Relaxed structures: Fm-3m CaO(100) on Fm-3m BaO(100)

5 cells of CaO(100) on 4 of BaO(100), with [031] along [011]; the film is strained by +2.9% and +2.9% in the plane and −1.1% along its normal. The learned potential PET-MAD placed the film on the substrate, for up to three pairs of terminations. DFT then relaxed up to 6 Å on each side of the interface, with the rest of the substrate held and the rest of the film rigid, and the same atoms of each slab alone.

The interface (28 Ba, 40 Ca and 68 O atoms), relaxed in r2SCAN+rVV10:
136
Lattice="7.8013 0 0 0 7.8013 0 0 0 50.4" pbc="T T F"
Ba -0.001 3.9 7.219
Ba 3.9 3.9 7.219
Ba -0.001 7.8 7.219
Ba 3.9 7.8 7.219
O 1.946 1.942 7.357
O 5.846 1.942 7.357
O 1.946 5.843 7.357
O 5.846 5.843 7.357
O 3.893 0.004 9.891
O 7.794 0.004 9.891
Ba 1.953 1.954 9.949
Ba 5.854 1.954 9.949
O 3.893 3.905 9.891
O 7.794 3.905 9.891
Ba 1.953 5.855 9.949
Ba 5.854 5.855 9.949
Ba 0 0 12.729
Ba 3.901 0 12.729
O 1.95 1.95 12.729
O 5.851 1.95 12.729
Ba 0 3.901 12.729
Ba 3.901 3.901 12.729
O 1.95 5.851 12.729
O 5.851 5.851 12.729
O 0 0 15.487
O 3.901 0 15.487
Ba 1.95 1.95 15.487
Ba 5.851 1.95 15.487
O 0 3.901 15.487
O 3.901 3.901 15.487
Ba 1.95 5.851 15.487
Ba 5.851 5.851 15.487
Ba 0 0 18.246
Ba 3.901 0 18.246
O 1.95 1.95 18.246
O 5.851 1.95 18.246
Ba 0 3.901 18.246
Ba 3.901 3.901 18.246
O 1.95 5.851 18.246
O 5.851 5.851 18.246
O 0.036 0.001 21.034
O 3.896 0.035 20.997
Ba 1.949 1.922 21.037
Ba 5.842 1.923 20.988
Ba 5.845 5.84 21.019
Ba 1.957 5.857 21
O 0.019 3.85 21.109
O 3.83 3.895 21.05
O 5.971 5.95 23.546
O 5.676 2.178 23.59
Ba 7.617 3.723 23.742
Ba 3.738 3.998 23.742
O 2.177 6.032 23.664
Ba 4.061 0.124 23.779
Ba 0.194 7.595 23.798
O 1.869 1.911 23.978
Ca 1.703 1.718 26.432
O 4.029 0.743 26.64
O 7.175 2.465 26.703
Ca 4.894 3.101 26.737
O 2.484 3.953 26.685
Ca 3.123 6.207 26.669
O 0.763 7.051 26.672
Ca 0.059 4.773 26.823
O 5.526 5.43 26.794
Ca 6.282 7.766 26.765
O 6.322 0.029 29.02
Ca 3.95 0.803 29.004
O 1.669 1.596 29.012
Ca 7.162 2.352 29.023
O 4.783 3.115 29.019
Ca 2.441 3.901 29.016
O 0.1 4.72 29.046
O 3.179 6.27 29.004
Ca 0.885 7.101 29.017
Ca 5.513 5.478 29.057
Ca 6.331 0.026 31.381
O 3.991 0.806 31.381
Ca 1.65 1.586 31.381
O 7.111 2.366 31.381
Ca 4.771 3.146 31.381
O 2.43 3.927 31.381
Ca 0.09 4.707 31.381
O 5.551 5.487 31.381
Ca 3.211 6.267 31.381
O 0.87 7.047 31.381
O 6.331 0.026 33.75
Ca 3.991 0.806 33.75
O 1.65 1.586 33.75
Ca 7.111 2.366 33.75
O 4.771 3.146 33.75
Ca 2.43 3.927 33.75
O 0.09 4.707 33.75
Ca 5.551 5.487 33.75
O 3.211 6.267 33.75
Ca 0.87 7.047 33.75
Ca 6.331 0.026 36.119
O 3.991 0.806 36.119
Ca 1.65 1.586 36.119
O 7.111 2.366 36.119
Ca 4.771 3.146 36.119
O 2.43 3.927 36.119
Ca 0.09 4.707 36.119
O 5.551 5.487 36.119
Ca 3.211 6.267 36.119
O 0.87 7.047 36.119
O 6.331 0.026 38.488
Ca 3.991 0.806 38.488
O 1.65 1.586 38.488
Ca 7.111 2.366 38.488
O 4.771 3.146 38.488
Ca 2.43 3.927 38.488
O 0.09 4.707 38.488
Ca 5.551 5.487 38.488
O 3.211 6.267 38.488
Ca 0.87 7.047 38.488
O 3.988 0.805 40.846
O 7.108 2.365 40.846
O 2.428 3.926 40.846
O 5.548 5.486 40.846
O 0.867 7.046 40.846
Ca 6.334 0.026 40.851
Ca 1.653 1.586 40.851
Ca 4.773 3.146 40.851
Ca 0.092 4.707 40.851
Ca 3.213 6.267 40.851
O 6.33 0.023 43.153
Ca 3.992 0.803 43.175
O 1.649 1.583 43.153
Ca 7.113 2.364 43.175
O 4.769 3.143 43.153
Ca 2.432 3.924 43.175
O 0.088 4.704 43.153
Ca 5.552 5.484 43.175
O 3.209 6.264 43.153
Ca 0.872 7.045 43.175

The strained slab of Fm-3m CaO(100) alone (40 Ca and 40 O atoms), relaxed in r2SCAN+rVV10:
80
Lattice="7.8013 0 0 0 7.8013 0 0 0 30.24" pbc="T T F"
Ca 6.328 0.027 6.888
O 3.986 0.808 6.905
Ca 1.647 1.588 6.888
O 7.106 2.368 6.905
Ca 4.767 3.148 6.888
O 2.425 3.928 6.905
Ca 0.086 4.708 6.888
O 5.546 5.489 6.905
Ca 3.207 6.268 6.888
O 0.865 7.049 6.905
O 6.327 0.028 9.2
Ca 3.987 0.807 9.21
O 1.646 1.588 9.2
Ca 7.107 2.368 9.21
O 4.766 3.149 9.2
Ca 2.426 3.928 9.21
O 0.086 4.709 9.2
Ca 5.547 5.488 9.21
O 3.206 6.269 9.2
Ca 0.866 7.048 9.21
Ca 6.327 0.028 11.567
O 3.987 0.808 11.567
Ca 1.646 1.589 11.567
O 7.107 2.369 11.567
Ca 4.767 3.149 11.567
O 2.426 3.929 11.567
Ca 0.086 4.709 11.567
O 5.547 5.489 11.567
Ca 3.206 6.269 11.567
O 0.866 7.05 11.567
O 6.327 0.028 13.936
Ca 3.987 0.808 13.936
O 1.646 1.589 13.936
Ca 7.107 2.369 13.936
O 4.767 3.149 13.936
Ca 2.426 3.929 13.936
O 0.086 4.709 13.936
Ca 5.547 5.489 13.936
O 3.206 6.269 13.936
Ca 0.866 7.05 13.936
Ca 6.327 0.028 16.305
O 3.987 0.808 16.305
Ca 1.646 1.589 16.305
O 7.107 2.369 16.305
Ca 4.767 3.149 16.305
O 2.426 3.929 16.305
Ca 0.086 4.709 16.305
O 5.547 5.489 16.305
Ca 3.206 6.269 16.305
O 0.866 7.05 16.305
O 6.327 0.028 18.674
Ca 3.987 0.808 18.674
O 1.646 1.589 18.674
Ca 7.107 2.369 18.674
O 4.767 3.149 18.674
Ca 2.426 3.929 18.674
O 0.086 4.709 18.674
Ca 5.547 5.489 18.674
O 3.206 6.269 18.674
Ca 0.866 7.05 18.674
Ca 6.33 0.028 21.037
O 3.984 0.808 21.032
Ca 1.649 1.589 21.037
O 7.104 2.368 21.032
Ca 4.769 3.149 21.037
O 2.424 3.928 21.032
Ca 0.088 4.709 21.037
O 5.544 5.488 21.032
Ca 3.209 6.269 21.037
O 0.863 7.049 21.032
O 6.325 0.025 23.34
O 1.645 1.585 23.34
O 4.765 3.146 23.34
O 0.084 4.706 23.34
O 3.205 6.266 23.34
Ca 3.988 0.806 23.361
Ca 7.109 2.366 23.361
Ca 2.428 3.927 23.361
Ca 5.548 5.487 23.361
Ca 0.867 7.047 23.361
